Relaxed point defects in Ti3VC4 (Cmmm)

Each is one defect in a periodic cell, named by the atoms that it adds and removes. Nearby atoms may have rearranged, and its site needn't be the most stable one. Unless it was free, the lattice is the bulk crystal's, which may come from another functional.

Cu in place of one Ti atom (C48CuTi35V12, net moment 0.6 μB), relaxed in r2SCAN:
96
Lattice="6.0569 -8.5466 0 6.0569 8.5466 0 -6.0569 0 9.075" pbc="T T T"
V 6.064 -4.283 0.017
C 6.057 -2.152 0.002
C 3.028 -2.121 0.002
C 9.085 -2.108 0.001
Ti 0.015 0.012 0.011
V 3.022 0.01 0.017
Ti 3.014 4.261 0.011
C 6.057 6.381 0.001
Ti 4.569 -6.405 1.513
C 4.587 -4.277 1.513
C 7.504 -4.253 1.513
Ti 1.515 -2.164 1.513
Ti 4.543 -2.137 1.513
Ti 7.57 -2.109 1.513
C 1.581 -0.02 1.513
C 4.498 0.004 1.513
C 7.61 0.002 1.513
C 10.58 0.01 1.513
Cu 1.514 2.137 1.513
Ti 4.517 2.131 1.513
Ti 7.571 2.137 1.513
C 4.563 4.263 1.513
C 7.532 4.272 1.513
Ti 4.543 6.41 1.513
C 3.026 -6.44 3.026
Ti 3.032 -4.279 3.031
V 6.064 -4.283 3.008
C 0 -2.165 3.024
C 6.057 -2.152 3.023
C 3.028 -2.121 3.023
Ti 0.015 0.012 3.014
V 3.022 0.01 3.008
Ti 6.054 0.005 3.031
V 9.097 0.013 3.036
C 3.048 2.09 3.043
C -0.02 2.183 3.043
C 6.059 2.167 3.026
Ti 3.014 4.261 3.014
V 6.045 4.26 3.036
C 3.028 6.439 3.024
Ti 1.514 -6.41 4.547
Ti 4.539 -6.405 4.543
C 1.474 -4.275 4.541
C 4.574 -4.272 4.547
Ti 1.514 -2.139 4.533
Ti 4.543 -2.137 4.532
Ti 7.572 -2.134 4.533
C -1.552 0 4.533
C 1.554 0.005 4.524
C 4.511 -0.001 4.547
C 7.611 0.002 4.541
Ti 1.514 2.137 4.499
Ti 4.546 2.132 4.543
C 1.475 4.268 4.524
C 4.58 4.274 4.533
Ti 4.543 6.41 4.535
C 3.03 -6.44 6.05
C 6.057 -2.167 6.05
C 3.028 -2.107 6.05
Ti 0.004 -0.002 6.042
V 3.031 -0.002 6.037
C 6.055 2.166 6.05
V -0.003 4.276 6.037
Ti 3.025 4.276 6.042
V -0.003 -4.271 6.063
Ti 3.025 -4.271 6.058
C 0 -2.167 6.05
V -3.026 -0.002 6.063
Ti 6.061 -0.002 6.058
C 3.03 2.107 6.05
C -0.002 2.166 6.05
C 3.028 6.44 6.05
Ti 1.514 -6.41 7.601
C -1.483 -4.272 7.553
C 1.475 -4.278 7.576
Ti -1.514 -2.137 7.568
Ti 1.515 -2.134 7.567
Ti 4.543 -2.137 7.565
C -4.503 0.005 7.576
C -1.546 -0.001 7.553
C 1.554 0.002 7.559
C 4.505 0 7.567
Ti -1.511 2.132 7.557
Ti 1.514 2.137 7.553
Ti 4.539 2.141 7.557
C -1.477 4.274 7.567
C 1.474 4.271 7.559
Ti 1.514 6.407 7.567
C -0.02 -6.364 9.057
Ti -0.003 0.005 9.069
V 3.04 0.013 9.064
C -3.009 2.09 9.057
C 3.026 2.106 9.074
C 0.002 2.167 9.074
V -0.012 4.26 9.064
Ti 3.032 4.268 9.069

Cu in place of one V atom (C48CuTi36V11), relaxed in r2SCAN:
96
Lattice="6.0569 -8.5466 0 6.0569 8.5466 0 -6.0569 0 9.075" pbc="T T T"
C 6.068 -6.388 0
V 6.057 -4.273 0
Ti 9.085 -4.25 0
C 3.028 -2.193 0
C 6.046 -2.159 0
C 9.085 -2.102 0
Ti 0.015 0 0
Cu 3.028 0 0
Ti 6.042 0 0
V 9.085 0 0
C 9.085 2.102 0
C 3.028 2.193 0
C 6.046 2.159 0
Ti 9.085 4.25 0
V 6.057 4.273 0
C 6.068 6.388 0
Ti 4.549 -6.417 1.516
C 4.585 -4.282 1.515
C 7.529 -4.264 1.515
Ti 1.527 -2.138 1.503
Ti 4.53 -2.138 1.503
Ti 7.564 -2.129 1.516
C 7.605 0 1.513
C 10.565 0 1.513
Ti 1.527 2.138 1.503
Ti 4.53 2.138 1.503
Ti 7.564 2.129 1.516
C 4.585 4.282 1.515
C 7.529 4.264 1.515
Ti 4.549 6.417 1.516
C 1.538 0 1.563
C 4.519 0 1.563
C 3.028 -6.44 3.029
Ti 3.028 -4.28 3.023
V 6.057 -4.273 3.022
C -0.001 -2.168 3.027
C 6.058 -2.168 3.027
C 3.028 -2.11 3.018
Ti -0.011 0 3.039
V 3.028 0 2.984
Ti 6.068 0 3.039
V 9.085 0 3.037
C 3.028 2.11 3.018
C -0.001 2.168 3.027
C 6.058 2.168 3.027
Ti 3.028 4.28 3.023
V 6.057 4.273 3.022
C 3.028 6.44 3.029
Ti 1.516 -6.407 4.544
C 1.477 -4.273 4.538
C 4.58 -4.273 4.538
Ti -1.516 -2.139 4.544
Ti 1.516 -2.139 4.531
Ti 4.541 -2.139 4.531
C -1.542 0 4.529
C 1.542 0 4.546
C 4.515 0 4.546
C 7.599 0 4.529
Ti -1.516 2.139 4.544
Ti 1.516 2.139 4.531
Ti 4.541 2.139 4.531
C 1.477 4.273 4.538
C 4.58 4.273 4.538
Ti 1.516 6.407 4.544
C 0.001 -2.168 6.048
C 6.056 -2.168 6.048
C 3.028 -2.106 6.046
Ti 0.011 0 6.037
V 3.028 0 6.038
Ti 6.046 0 6.037
C 3.028 2.106 6.046
C 0.001 2.168 6.048
C 6.056 2.168 6.048
C 3.028 -6.437 6.057
V 0 -4.273 6.053
Ti 3.028 -4.267 6.052
V -3.028 0 6.091
V 0 4.273 6.053
Ti 3.028 4.267 6.052
C 3.028 6.437 6.057
C -4.519 0 7.512
C -1.538 0 7.512
Ti 1.527 -6.409 7.572
C -1.472 -4.282 7.56
C 1.472 -4.264 7.56
Ti -1.527 -2.138 7.572
Ti 1.508 -2.129 7.559
Ti 4.549 -2.129 7.559
C 1.548 0 7.562
C 4.509 0 7.562
Ti -1.527 2.138 7.572
Ti 1.508 2.129 7.559
Ti 4.549 2.129 7.559
C -1.472 4.282 7.56
C 1.472 4.264 7.56
Ti 1.527 6.409 7.572

Cu in place of one C atom (C47CuTi36V12), relaxed in r2SCAN:
96
Lattice="6.0569 -8.5466 0 6.0569 8.5466 0 -6.0569 0 9.075" pbc="T T T"
C 6.051 -6.383 0.003
C 9.078 -2.116 0.002
Ti 6.088 0 0.005
V 9.059 0 0.014
C 9.078 2.116 0.002
C 6.051 6.383 0.003
Ti 4.543 -6.407 1.513
C 4.572 -4.263 1.513
C 7.531 -4.241 1.513
Ti 1.466 -2.334 1.513
Ti 4.507 -2.107 1.513
Ti 7.566 -2.13 1.513
Cu 1.708 0 1.513
C 4.493 0 1.513
C 7.605 0 1.513
C 10.554 0 1.513
Ti 4.507 2.107 1.513
Ti 7.566 2.13 1.513
Ti 1.466 2.334 1.513
C 7.531 4.241 1.513
C 4.572 4.263 1.513
Ti 4.543 6.407 1.513
C 3.022 -6.43 3.023
Ti 3.037 -4.288 3.036
V 6.031 -4.239 3.044
C -0.006 -2.163 3.022
C 6.057 -2.171 3.028
C 3.021 -2.091 3.033
Ti 6.088 0 3.02
V 9.059 0 3.011
C 3.021 2.091 3.033
C -0.006 2.163 3.022
C 6.057 2.171 3.028
V 6.031 4.239 3.044
Ti 3.037 4.288 3.036
C 3.022 6.43 3.023
Ti -0.137 0 3.122
V 3.19 0 3.271
Ti 1.515 -6.399 4.539
Ti 4.534 -6.389 4.544
C 1.473 -4.277 4.545
C 4.576 -4.271 4.53
Ti 1.515 -2.132 4.531
C -1.558 0 4.539
C 1.565 0 4.537
C 7.613 0 4.542
Ti 1.515 2.132 4.531
C 1.473 4.277 4.545
C 4.576 4.271 4.53
Ti 1.515 6.399 4.539
Ti 4.534 6.389 4.544
Ti 4.562 -2.166 4.56
C 4.537 0 4.572
Ti 4.562 2.166 4.56
C 3.027 -6.43 6.036
C 0.004 -2.168 6.047
V -3.04 0 5.987
Ti 6.081 0 6.049
C 0.004 2.168 6.047
C 3.027 6.43 6.036
V 0.014 -4.273 6.05
Ti 3.025 -4.273 6.05
C 6.061 -2.168 6.053
C 3.027 -2.117 6.064
Ti 0.024 0 6.051
V 3.017 0 6.113
C 3.027 2.117 6.064
C 6.061 2.168 6.053
V 0.014 4.273 6.05
Ti 3.025 4.273 6.05
Ti -1.495 -2.166 7.54
C -1.52 0 7.528
Ti -1.495 2.166 7.54
Ti 1.515 -6.415 7.569
C -1.481 -4.271 7.57
C 1.473 -4.269 7.555
Ti 4.534 -2.157 7.556
Ti 1.515 -2.147 7.561
C -4.492 0 7.563
C 1.557 0 7.559
C 4.499 0 7.561
Ti 1.515 2.147 7.561
Ti 4.534 2.157 7.556
C -1.481 4.271 7.57
C 1.473 4.269 7.555
Ti 1.515 6.415 7.569
V -2.867 0 8.83
Ti 5.92 0 8.978
Ti 3.037 -4.258 9.064
V -0.026 -4.239 9.056
C 0 -2.171 9.072
C -3.036 -2.091 9.067
C -3.036 2.091 9.067
C 0 2.171 9.072
V -0.026 4.239 9.056
Ti 3.037 4.258 9.064
